Relaxed structures from a DFT study of a neutral B atom on Ge's site in Cl-covered Ge(110)

They can include metastable forms and reference structures, such as a clean host or a free molecule. Learned potentials proposed many of the starting structures, and made any amorphous part.

A slab (BCl12Ge107H12), relaxed in r2SCAN+rVV10 with the first 24 atoms held:
132
Lattice="12.0007 0 0 0 11.3144 0 0 0 32.5" pbc="T T F"
H 0 0.889 6
H 4 0.889 6
H 8.001 0.889 6
H 2 3.354 6
H 6 3.354 6
H 10.001 3.354 6
H 0 6.546 6
H 4 6.546 6
H 8.001 6.546 6
H 2 9.011 6
H 6 9.011 6
H 10.001 9.011 6
Ge 0 0 7.257
Ge 4 0 7.257
Ge 8.001 0 7.257
Ge 2 4.243 7.257
Ge 6 4.243 7.257
Ge 10.001 4.243 7.257
Ge 0 5.657 7.257
Ge 4 5.657 7.257
Ge 8.001 5.657 7.257
Ge 2 9.9 7.257
Ge 6 9.9 7.257
Ge 10.001 9.9 7.257
Ge -0.001 1.415 9.237
Ge 4 1.415 9.235
Ge 8 1.415 9.236
Ge 2.001 2.828 9.238
Ge 6.001 2.828 9.238
Ge 10.001 2.828 9.24
Ge -0.001 7.073 9.235
Ge 4 7.073 9.235
Ge 8 7.073 9.235
Ge 2 8.486 9.24
Ge 6.001 8.486 9.24
Ge 10.001 8.487 9.241
Ge 0.001 0.002 11.23
Ge 4.001 0.002 11.228
Ge 8.002 0.002 11.23
Ge 1.998 4.242 11.233
Ge 5.999 4.242 11.233
Ge 9.999 4.241 11.237
Ge 0.001 5.659 11.226
Ge 4.001 5.659 11.226
Ge 8.002 5.659 11.227
Ge 1.999 9.898 11.238
Ge 5.999 9.898 11.238
Ge 9.999 9.899 11.24
Ge 3.998 1.415 13.223
Ge 7.998 1.413 13.228
Ge 11.999 1.413 13.228
Ge 2.001 2.834 13.237
Ge 6.003 2.834 13.237
Ge 10.003 2.832 13.242
Ge 3.998 7.069 13.224
Ge 8 7.068 13.225
Ge 11.998 7.068 13.224
Ge 2.001 8.487 13.242
Ge 6.003 8.487 13.242
Ge 10.003 8.487 13.244
Ge 0.002 0.001 15.226
Ge 4.003 0.002 15.218
Ge 8.004 0.001 15.225
Ge 1.995 4.242 15.243
Ge 5.999 4.242 15.243
Ge 4.003 5.663 15.223
Ge 8.007 5.662 15.224
Ge 11.999 5.663 15.224
Ge 1.997 9.897 15.25
Ge 5.998 9.897 15.249
Ge 9.998 4.233 15.254
Ge 9.998 9.896 15.253
Ge 0.001 1.402 17.227
Ge 3.996 1.411 17.21
Ge 7.992 1.403 17.224
Ge 2 2.829 17.246
Ge 6.007 2.828 17.245
Ge 3.996 7.076 17.216
Ge 8.001 7.077 17.217
Ge 11.993 7.077 17.218
Ge 10.004 2.821 17.267
Ge 2.003 8.492 17.263
Ge 6.004 8.492 17.262
Ge 10.004 8.506 17.279
Ge 0.03 0.006 19.234
Ge 7.979 0.009 19.232
Ge 5.99 4.236 19.249
Ge 0.007 5.66 19.199
Ge 4.005 5.656 19.188
Ge 8.002 5.659 19.199
Ge 4.004 11.312 19.198
Ge 2.003 4.237 19.25
Ge 9.997 4.242 19.272
Ge 2.013 9.875 19.299
Ge 5.98 9.877 19.296
Ge 9.995 9.931 19.299
Ge 3.998 1.451 21.141
Ge 0.036 1.474 21.182
Ge 7.959 1.475 21.183
Ge 8.001 7.101 21.157
Ge 11.989 7.1 21.159
Ge 10.006 2.814 21.281
Ge 2.041 2.888 21.304
Ge 5.969 2.89 21.306
Ge 3.994 6.896 21.269
Ge 2.056 8.402 21.282
Ge 5.95 8.403 21.278
Ge 10.004 8.496 21.298
B 4.008 5.743 23
Ge 0.037 0.005 23.103
Ge 7.965 0.004 23.102
Ge 2.281 4.533 23.144
Ge 5.72 4.532 23.147
Ge 0.084 5.626 23.068
Ge 7.929 5.623 23.066
Ge 4.002 11.303 23.068
Ge 10.002 4.341 23.208
Ge 2.013 9.931 23.213
Ge 5.982 9.929 23.213
Ge 9.998 10.018 23.253
Cl 3.99 6.871 24.414
Cl 8.033 6.862 24.817
Cl 11.955 6.864 24.817
Cl 0.108 1.201 24.876
Cl 3.998 1.154 24.859
Cl 7.881 1.203 24.873
Cl 2.164 3.862 25.19
Cl 5.864 3.864 25.192
Cl 10.011 3.722 25.264
Cl 2.05 9.373 25.289
Cl 5.969 9.37 25.289
Cl 10.009 9.454 25.326

A slab (BCl12Ge107H12), relaxed in r2SCAN+rVV10 with the first 24 atoms held:
132
Lattice="12.0007 0 0 0 11.3144 0 0 0 32.5" pbc="T T F"
H 0 0.889 6
H 4 0.889 6
H 8.001 0.889 6
H 2 3.354 6
H 6 3.354 6
H 10.001 3.354 6
H 0 6.546 6
H 4 6.546 6
H 8.001 6.546 6
H 2 9.011 6
H 6 9.011 6
H 10.001 9.011 6
Ge 0 0 7.257
Ge 4 0 7.257
Ge 8.001 0 7.257
Ge 2 4.243 7.257
Ge 6 4.243 7.257
Ge 10.001 4.243 7.257
Ge 0 5.657 7.257
Ge 4 5.657 7.257
Ge 8.001 5.657 7.257
Ge 2 9.9 7.257
Ge 6 9.9 7.257
Ge 10.001 9.9 7.257
Ge 0 1.416 9.235
Ge 4 1.416 9.236
Ge 7.999 1.416 9.235
Ge 2.001 2.83 9.24
Ge 6.001 2.83 9.24
Ge 10.001 2.829 9.24
Ge -0.001 7.073 9.235
Ge 4 7.071 9.239
Ge 8 7.073 9.235
Ge 2.002 8.485 9.239
Ge 6.001 8.485 9.239
Ge 10.001 8.486 9.24
Ge 0.003 0.001 11.226
Ge 4.002 0.001 11.228
Ge 8.002 0.001 11.227
Ge 1.999 4.244 11.237
Ge 5.999 4.244 11.237
Ge 9.999 4.243 11.235
Ge 0.001 5.662 11.228
Ge 4.002 5.662 11.237
Ge 8.003 5.662 11.229
Ge 1.999 9.897 11.235
Ge 5.999 9.896 11.236
Ge 9.999 9.899 11.237
Ge 3.999 1.413 13.223
Ge 7.998 1.414 13.222
Ge 11.999 1.415 13.221
Ge 2.004 2.833 13.239
Ge 6.003 2.833 13.24
Ge 10.004 2.832 13.237
Ge 3.999 7.069 13.241
Ge 8.002 7.071 13.228
Ge 11.996 7.072 13.227
Ge 2.003 8.489 13.241
Ge 6.004 8.489 13.243
Ge 10.003 8.497 13.247
Ge 0.011 0.013 15.222
Ge 4.005 0.008 15.223
Ge 7.999 0.014 15.224
Ge 1.999 4.24 15.245
Ge 5.997 4.24 15.246
Ge 0.003 5.657 15.222
Ge 4.005 5.661 15.246
Ge 8.007 5.657 15.224
Ge 1.998 9.9 15.243
Ge 5.998 9.9 15.246
Ge 9.999 4.229 15.252
Ge 9.998 9.909 15.258
Ge 0.022 1.414 17.224
Ge 3.997 1.422 17.214
Ge 7.972 1.417 17.225
Ge 0.003 7.069 17.214
Ge 3.997 7.061 17.25
Ge 7.992 7.07 17.215
Ge 2.016 8.491 17.249
Ge 10.008 2.81 17.261
Ge 2.023 2.863 17.273
Ge 5.988 2.865 17.276
Ge 5.997 8.49 17.253
Ge 10.007 8.484 17.259
Ge 8.006 5.65 19.201
Ge 0.011 5.651 19.199
Ge 0.036 11.277 19.191
Ge 4.008 11.303 19.188
Ge 7.979 11.278 19.189
Ge 9.999 4.237 19.258
Ge 2.051 4.301 19.275
Ge 5.945 4.304 19.279
Ge 2.028 9.847 19.297
Ge 5.967 9.847 19.3
Ge 9.998 9.901 19.27
Ge 4.008 5.838 19.372
Ge 0.02 1.422 21.122
Ge 7.979 1.42 21.122
Ge 0.045 7.119 21.136
B 3.991 7.084 21.058
Ge 7.948 7.115 21.138
Ge 4 1.417 21.157
Ge 2.019 2.827 21.249
Ge 5.997 2.825 21.248
Ge 10.008 2.779 21.241
Ge 2.246 8.284 21.221
Ge 5.765 8.281 21.225
Ge 10.005 8.483 21.284
Ge 4.008 5.846 22.716
Ge 0.003 5.637 23.041
Ge 8.013 5.634 23.044
Ge 0.068 11.258 23.023
Ge 7.942 11.258 23.024
Ge 2.076 4.408 23.123
Ge 5.929 4.408 23.121
Ge 2.039 9.848 23.149
Ge 4.006 11.263 23.083
Ge 10.004 4.279 23.18
Ge 5.962 9.848 23.153
Ge 10.001 10.012 23.236
Cl 3.999 7.05 24.506
Cl 0.202 1.2 24.758
Cl 7.792 1.211 24.751
Cl 8.056 6.802 24.84
Cl 11.939 6.806 24.836
Cl 3.995 1.098 24.883
Cl 10.018 3.638 25.228
Cl 2.204 3.864 25.193
Cl 5.815 3.866 25.193
Cl 1.948 9.401 25.258
Cl 6.078 9.399 25.261
Cl 10.013 9.46 25.312

A slab (BCl12Ge107H12), relaxed in r2SCAN+rVV10 with the first 24 atoms held:
132
Lattice="12.0007 0 0 0 11.3144 0 0 0 32.5" pbc="T T F"
H 0 0.889 6
H 4 0.889 6
H 8.001 0.889 6
H 2 3.354 6
H 6 3.354 6
H 10.001 3.354 6
H 0 6.546 6
H 4 6.546 6
H 8.001 6.546 6
H 2 9.011 6
H 6 9.011 6
H 10.001 9.011 6
Ge 0 0 7.257
Ge 4 0 7.257
Ge 8.001 0 7.257
Ge 2 4.243 7.257
Ge 6 4.243 7.257
Ge 10.001 4.243 7.257
Ge 0 5.657 7.257
Ge 4 5.657 7.257
Ge 8.001 5.657 7.257
Ge 2 9.9 7.257
Ge 6 9.9 7.257
Ge 10.001 9.9 7.257
Ge 0 1.416 9.235
Ge 3.999 1.417 9.234
Ge 7.998 1.416 9.234
Ge 2.001 2.831 9.24
Ge 6.001 2.831 9.239
Ge 10.002 2.828 9.239
Ge 3.999 7.069 9.243
Ge 8 7.071 9.236
Ge 11.999 7.071 9.236
Ge 2.002 8.484 9.239
Ge 6.001 8.484 9.239
Ge 10.002 8.485 9.239
Ge 0.003 0 11.224
Ge 4.002 0.001 11.222
Ge 8.001 0 11.224
Ge 1.997 4.244 11.238
Ge 5.998 4.244 11.236
Ge 9.999 4.235 11.24
Ge 4.002 5.662 11.246
Ge 8.005 5.659 11.229
Ge 11.999 5.66 11.229
Ge 1.999 9.897 11.236
Ge 5.997 9.897 11.235
Ge 9.998 9.899 11.234
Ge 0.005 1.402 13.226
Ge 3.996 1.41 13.218
Ge 7.989 1.404 13.223
Ge 2.003 2.83 13.236
Ge 6.002 2.83 13.235
Ge 10.004 2.819 13.244
Ge 7.998 7.075 13.224
Ge 11.995 7.076 13.225
Ge 2.005 8.489 13.241
Ge 6 8.489 13.24
Ge 10.003 8.502 13.247
Ge 3.996 7.068 13.256
Ge 0.03 0.002 15.232
Ge 4.003 0 15.213
Ge 7.977 0.006 15.23
Ge 2.006 4.241 15.238
Ge 5.984 4.241 15.237
Ge 9.995 4.247 15.237
Ge 0.01 5.662 15.216
Ge 7.997 5.662 15.216
Ge 4.004 5.673 15.27
Ge 2.015 9.867 15.267
Ge 5.976 9.87 15.264
Ge 9.995 9.923 15.254
Ge 3.993 1.43 17.189
Ge 0.022 1.454 17.201
Ge 7.966 1.455 17.202
Ge 10.004 2.837 17.242
Ge 7.986 7.08 17.205
Ge 11.999 7.081 17.204
Ge 10.003 8.491 17.243
Ge 2.034 2.891 17.284
Ge 5.973 2.892 17.283
Ge 2.059 8.428 17.268
Ge 5.948 8.431 17.264
Ge 3.993 6.892 17.407
B 4.01 5.668 19.131
Ge 0.013 0.005 19.154
Ge 4.004 0.002 19.165
Ge 7.993 0.004 19.153
Ge 9.996 4.263 19.242
Ge 2.237 4.431 19.228
Ge 5.753 4.429 19.226
Ge 0.064 5.642 19.168
Ge 7.947 5.639 19.168
Ge 1.996 9.891 19.243
Ge 5.99 9.89 19.243
Ge 9.994 9.917 19.244
Ge 3.994 6.916 20.824
Ge 3.993 1.445 21.12
Ge 0.032 1.484 21.072
Ge 7.955 1.486 21.068
Ge 7.993 7.098 21.109
Ge 11.995 7.101 21.108
Ge 10.002 2.816 21.23
Ge 2.038 2.89 21.186
Ge 5.963 2.891 21.184
Ge 2.062 8.401 21.201
Ge 5.942 8.403 21.205
Ge 10.001 8.488 21.25
Ge 4.001 5.655 22.883
Ge 0.051 0.008 22.98
Ge 7.951 0.013 22.98
Ge 0.001 5.656 23.044
Ge 8.001 5.655 23.046
Ge 4 11.298 23.038
Ge 2.013 4.329 23.19
Ge 5.981 4.329 23.19
Ge 9.998 4.308 23.187
Ge 2.018 9.92 23.157
Ge 5.977 9.923 23.159
Ge 9.996 10.048 23.16
Cl 3.994 7.078 24.493
Cl 0.108 1.238 24.736
Cl 7.883 1.244 24.735
Cl 3.991 1.189 24.807
Cl 8.036 6.866 24.813
Cl 11.95 6.87 24.81
Cl 10.003 9.509 25.24
Cl 10.01 3.72 25.255
Cl 2.076 3.834 25.283
Cl 5.934 3.831 25.282
Cl 1.954 9.45 25.259
Cl 6.059 9.45 25.259

A slab (BCl12Ge107H12), relaxed in r2SCAN+rVV10 with the first 24 atoms held:
132
Lattice="12.0007 0 0 0 11.3144 0 0 0 32.5" pbc="T T F"
H 0 0.889 6
H 4 0.889 6
H 8.001 0.889 6
H 2 3.354 6
H 6 3.354 6
H 10.001 3.354 6
H 0 6.546 6
H 4 6.546 6
H 8.001 6.546 6
H 2 9.011 6
H 6 9.011 6
H 10.001 9.011 6
Ge 0 0 7.257
Ge 4 0 7.257
Ge 8.001 0 7.257
Ge 2 4.243 7.257
Ge 6 4.243 7.257
Ge 10.001 4.243 7.257
Ge 0 5.657 7.257
Ge 4 5.657 7.257
Ge 8.001 5.657 7.257
Ge 2 9.9 7.257
Ge 6 9.9 7.257
Ge 10.001 9.9 7.257
Ge 0 1.417 9.233
Ge 3.999 1.416 9.232
Ge 7.998 1.417 9.234
Ge 2.003 2.83 9.239
Ge 6 2.83 9.239
Ge 10.002 2.828 9.238
Ge 8.002 7.072 9.236
Ge 11.997 7.072 9.236
Ge 2.002 8.483 9.238
Ge 6.001 8.484 9.239
Ge 10.001 8.492 9.243
Ge 3.999 7.067 9.25
Ge 0.011 0.01 11.228
Ge 4.003 0.004 11.222
Ge 7.994 0.011 11.23
Ge 2.001 4.241 11.236
Ge 5.995 4.241 11.236
Ge 9.999 4.228 11.242
Ge 0.001 5.654 11.225
Ge 8.005 5.654 11.226
Ge 1.999 9.898 11.232
Ge 5.997 9.898 11.232
Ge 9.998 9.911 11.24
Ge 4.003 5.662 11.26
Ge 0.024 1.408 13.236
Ge 3.997 1.416 13.217
Ge 7.97 1.412 13.237
Ge 10.005 2.805 13.245
Ge 0.003 7.069 13.216
Ge 7.99 7.069 13.217
Ge 2.016 8.488 13.231
Ge 5.992 8.488 13.232
Ge 10.004 8.482 13.229
Ge 2.023 2.859 13.256
Ge 5.984 2.861 13.258
Ge 3.996 7.055 13.281
Ge 9.997 4.24 15.229
Ge 0.012 5.652 15.207
Ge 8 5.651 15.207
Ge 9.996 9.892 15.232
Ge 0.033 11.275 15.213
Ge 4.005 11.301 15.197
Ge 7.977 11.276 15.211
Ge 2.05 4.298 15.252
Ge 5.941 4.301 15.256
Ge 2.028 9.836 15.276
Ge 5.963 9.837 15.275
Ge 4.005 5.836 15.425
Ge 0.004 1.409 17.169
Ge 3.995 1.411 17.179
Ge 7.987 1.407 17.169
Ge 2.008 2.839 17.224
Ge 6.005 2.838 17.223
Ge 10.006 2.817 17.227
Ge 0.053 7.089 17.176
B 3.988 7.061 17.161
Ge 7.933 7.087 17.176
Ge 2.244 8.307 17.219
Ge 5.764 8.305 17.219
Ge 10.003 8.467 17.227
Ge 4.005 5.823 18.885
Ge 0.012 5.649 19.139
Ge 8 5.648 19.139
Ge 0.035 11.268 19.116
Ge 7.975 11.269 19.119
Ge 9.997 4.242 19.23
Ge 2.053 4.303 19.196
Ge 5.939 4.305 19.192
Ge 2.028 9.832 19.179
Ge 5.965 9.833 19.18
Ge 9.997 9.897 19.225
Ge 4.005 11.293 19.155
Ge 3.997 7.078 20.972
Ge 0.029 1.429 21.051
Ge 3.997 1.421 21.107
Ge 7.964 1.434 21.05
Ge 0 7.09 21.095
Ge 7.995 7.09 21.094
Ge 2.026 2.841 21.2
Ge 5.978 2.845 21.197
Ge 10.004 2.782 21.211
Ge 2.015 8.467 21.229
Ge 5.99 8.466 21.229
Ge 10.003 8.475 21.238
Ge 4.001 5.652 22.908
Ge 0.022 0.009 22.999
Ge 7.98 0.012 22.997
Ge 8.01 5.643 23.022
Ge 11.995 5.644 23.022
Ge 4.002 11.299 23.05
Ge 2.005 4.325 23.171
Ge 5.992 4.326 23.17
Ge 10 4.287 23.177
Ge 1.998 9.959 23.197
Ge 6 9.959 23.196
Ge 9.998 10.01 23.171
Cl 3.996 7.028 24.562
Cl 0.027 1.278 24.729
Cl 7.966 1.277 24.729
Cl 3.997 1.202 24.811
Cl 8.024 6.872 24.778
Cl 11.972 6.874 24.777
Cl 2.068 3.819 25.261
Cl 5.944 3.818 25.259
Cl 10.006 3.782 25.27
Cl 1.956 9.457 25.29
Cl 6.058 9.456 25.288
Cl 10.004 9.479 25.255

A slab (BCl12Ge107H12), relaxed in r2SCAN+rVV10 with the first 24 atoms held:
132
Lattice="12.0007 0 0 0 11.3144 0 0 0 32.5" pbc="T T F"
H 0 0.889 6
H 4 0.889 6
H 8.001 0.889 6
H 2 3.354 6
H 6 3.354 6
H 10.001 3.354 6
H 0 6.546 6
H 4 6.546 6
H 8.001 6.546 6
H 2 9.011 6
H 6 9.011 6
H 10.001 9.011 6
Ge 0 0 7.257
Ge 4 0 7.257
Ge 8.001 0 7.257
Ge 2 4.243 7.257
Ge 6 4.243 7.257
Ge 10.001 4.243 7.257
Ge 0 5.657 7.257
Ge 4 5.657 7.257
Ge 8.001 5.657 7.257
Ge 2 9.9 7.257
Ge 6 9.9 7.257
Ge 10.001 9.9 7.257
Ge 0.021 1.41 9.243
Ge 3.998 1.418 9.229
Ge 7.975 1.412 9.243
Ge 10.003 2.808 9.236
Ge 0.005 7.073 9.23
Ge 7.99 7.072 9.23
Ge 2.017 8.481 9.229
Ge 5.988 8.481 9.23
Ge 10.003 8.476 9.23
Ge 2.02 2.853 9.253
Ge 5.984 2.855 9.254
Ge 3.998 7.047 9.275
Ge 9.997 4.238 11.213
Ge 2.05 4.296 11.238
Ge 5.942 4.298 11.241
Ge 0.011 5.649 11.212
Ge 7.998 5.648 11.212
Ge 9.997 9.895 11.217
Ge 0.033 11.274 11.218
Ge 4.004 11.299 11.201
Ge 7.975 11.275 11.216
Ge 2.03 9.835 11.261
Ge 5.964 9.835 11.26
Ge 4.004 5.829 11.425
Ge 0.005 1.404 13.181
Ge 3.995 1.408 13.185
Ge 7.987 1.403 13.181
Ge 2.007 2.837 13.201
Ge 6.005 2.835 13.201
Ge 10.005 2.813 13.202
Ge 0.053 7.087 13.182
B 3.989 7.056 13.174
Ge 7.933 7.084 13.182
Ge 2.245 8.304 13.196
Ge 5.763 8.303 13.196
Ge 10.003 8.465 13.201
Ge 4.005 5.828 14.915
Ge 2.027 9.829 15.143
Ge 5.962 9.83 15.143
Ge 0.034 11.27 15.14
Ge 7.975 11.271 15.142
Ge 9.996 4.238 15.194
Ge 2.049 4.297 15.167
Ge 5.94 4.299 15.162
Ge 7.999 5.65 15.153
Ge 0.012 5.65 15.154
Ge 9.995 9.89 15.192
Ge 4.005 11.297 15.168
Ge 0.022 1.406 17.111
Ge 3.995 1.412 17.142
Ge 7.967 1.41 17.11
Ge 0.001 7.067 17.141
Ge 3.994 7.055 17.053
Ge 7.988 7.067 17.14
Ge 10.005 2.802 17.18
Ge 2.021 2.856 17.167
Ge 5.983 2.858 17.164
Ge 2.015 8.485 17.193
Ge 5.991 8.485 17.192
Ge 10.004 8.479 17.199
Ge 0.011 0.005 19.108
Ge 4.002 -0.001 19.127
Ge 7.993 0.007 19.106
Ge 0 5.647 19.119
Ge 8.005 5.646 19.118
Ge 4.002 5.653 19.054
Ge 1.999 4.24 19.2
Ge 5.993 4.24 19.199
Ge 9.997 4.225 19.198
Ge 1.996 9.899 19.208
Ge 5.995 9.899 19.206
Ge 9.995 9.913 19.198
Ge 3.996 7.088 21.016
Ge 3.996 1.427 21.088
Ge 7.993 1.433 21.069
Ge 11.999 1.433 21.069
Ge 8.002 7.088 21.072
Ge 11.992 7.09 21.073
Ge 2.003 2.816 21.215
Ge 5.997 2.816 21.214
Ge 10 2.812 21.218
Ge 2 8.468 21.214
Ge 6.001 8.468 21.213
Ge 10 8.484 21.213
Ge 3.999 5.655 22.953
Ge 8.003 5.653 23.008
Ge 11.995 5.654 23.008
Ge 0.005 11.307 23
Ge 3.999 11.299 23.02
Ge 7.993 11.308 23
Ge 1.999 4.325 23.167
Ge 5.995 4.325 23.168
Ge 9.998 4.313 23.18
Ge 1.998 9.962 23.183
Ge 5.998 9.962 23.182
Ge 9.998 9.982 23.178
Cl 0.013 1.264 24.728
Cl 7.981 1.265 24.727
Cl 3.996 6.967 24.653
Cl 3.997 1.229 24.765
Cl 8.001 6.903 24.75
Cl 11.993 6.902 24.751
Cl 2.031 3.813 25.257
Cl 5.973 3.813 25.257
Cl 10.003 3.795 25.268
Cl 1.981 9.46 25.276
Cl 6.023 9.459 25.275
Cl 10.002 9.461 25.266

A slab (BCl11Ge107H12), relaxed in r2SCAN+rVV10 with the first 24 atoms held:
131
Lattice="12.0007 0 0 0 11.3144 0 0 0 32.5" pbc="T T F"
H 0 0.889 6
H 4 0.889 6
H 8.001 0.889 6
H 2 3.354 6
H 6 3.354 6
H 10.001 3.354 6
H 0 6.546 6
H 4 6.546 6
H 8.001 6.546 6
H 2 9.011 6
H 6 9.011 6
H 10.001 9.011 6
Ge 0 0 7.257
Ge 4 0 7.257
Ge 8.001 0 7.257
Ge 2 4.243 7.257
Ge 6 4.243 7.257
Ge 10.001 4.243 7.257
Ge 0 5.657 7.257
Ge 4 5.657 7.257
Ge 8.001 5.657 7.257
Ge 2 9.9 7.257
Ge 6 9.9 7.257
Ge 10.001 9.9 7.257
Ge -0.001 1.414 9.239
Ge 4 1.415 9.238
Ge 8.001 1.414 9.239
Ge 1.999 2.826 9.236
Ge 6.001 2.826 9.236
Ge 10.001 2.826 9.235
Ge 0 7.073 9.239
Ge 4 7.073 9.235
Ge 8.001 7.073 9.239
Ge 2 8.484 9.234
Ge 6.001 8.484 9.234
Ge 10.001 8.485 9.24
Ge -0.001 0 11.235
Ge 4 0.002 11.234
Ge 8.001 0 11.235
Ge 1.998 4.241 11.229
Ge 6.002 4.241 11.229
Ge 10.001 4.243 11.226
Ge -0.001 5.657 11.233
Ge 4 5.653 11.224
Ge 8.001 5.657 11.233
Ge 2 9.901 11.225
Ge 6.001 9.901 11.225
Ge 10.001 9.899 11.237
Ge 4 1.417 13.236
Ge 8.003 1.413 13.236
Ge 11.999 1.413 13.236
Ge 1.997 2.83 13.228
Ge 6.004 2.83 13.228
Ge 10.001 2.829 13.221
Ge 4 7.069 13.217
Ge 8.002 7.068 13.235
Ge 11.999 7.068 13.235
Ge 2 8.483 13.216
Ge 6.001 8.483 13.216
Ge 10.001 8.484 13.237
Ge 4 -0.001 15.234
Ge 1.994 4.245 15.227
Ge 6.006 4.245 15.226
Ge 10.001 4.236 15.222
Ge 4 5.651 15.212
Ge 8.007 5.662 15.243
Ge 11.994 5.662 15.243
Ge 1.998 9.901 15.206
Ge 6.002 9.901 15.206
Ge 10.001 9.894 15.242
Ge 8.003 11.31 15.237
Ge 11.999 11.31 15.237
Ge 0.003 1.397 17.248
Ge 4 1.414 17.239
Ge 7.997 1.397 17.248
Ge 1.993 2.818 17.216
Ge 6.008 2.818 17.216
Ge 10.001 2.808 17.21
Ge 4 7.082 17.192
Ge 1.998 8.487 17.194
Ge 6.003 8.487 17.194
Ge 8.008 7.074 17.252
Ge 11.993 7.074 17.253
Ge 10.001 8.508 17.266
Ge 4 5.623 19.148
Ge 4 0.008 19.248
Ge 1.995 4.234 19.205
Ge 6.006 4.234 19.205
Ge 10.001 4.214 19.201
Ge 8.013 5.645 19.249
Ge 11.988 5.645 19.249
Ge 2.018 9.886 19.192
Ge 5.983 9.886 19.192
Ge 0.035 0.01 19.279
Ge 7.966 0.01 19.279
Ge 10.001 9.944 19.273
Ge 2.032 8.388 21.111
Ge 5.969 8.388 21.11
Ge 10.001 2.754 21.161
Ge 2.04 2.897 21.25
Ge 4.001 6.934 21.221
Ge 8.021 7.092 21.239
Ge 11.981 7.092 21.24
Ge 0.058 1.445 21.29
Ge 4.001 1.449 21.252
Ge 7.943 1.444 21.292
Ge 5.961 2.897 21.25
Ge 10.001 8.514 21.258
B 4.001 5.484 22.643
Ge 10.001 4.233 23.06
Ge 2.244 4.536 23.115
Ge 5.758 4.536 23.116
Ge 2.045 9.816 23.051
Ge 5.956 9.816 23.051
Ge 0.032 5.595 23.177
Ge 7.969 5.595 23.177
Ge 10.001 9.989 23.226
Ge 0.079 11.232 23.223
Ge 4.001 11.224 23.156
Ge 7.922 11.232 23.224
Cl 2.202 8.544 24.785
Cl 5.798 8.542 24.783
Cl 10.001 3.072 24.865
Cl 2.273 3.546 25.018
Cl 5.729 3.547 25.019
Cl 4.002 0.643 25.172
Cl 0.319 0.72 25.2
Cl 7.683 0.719 25.201
Cl 8.163 6.306 25.195
Cl 11.84 6.305 25.195
Cl 10.001 9.078 25.166
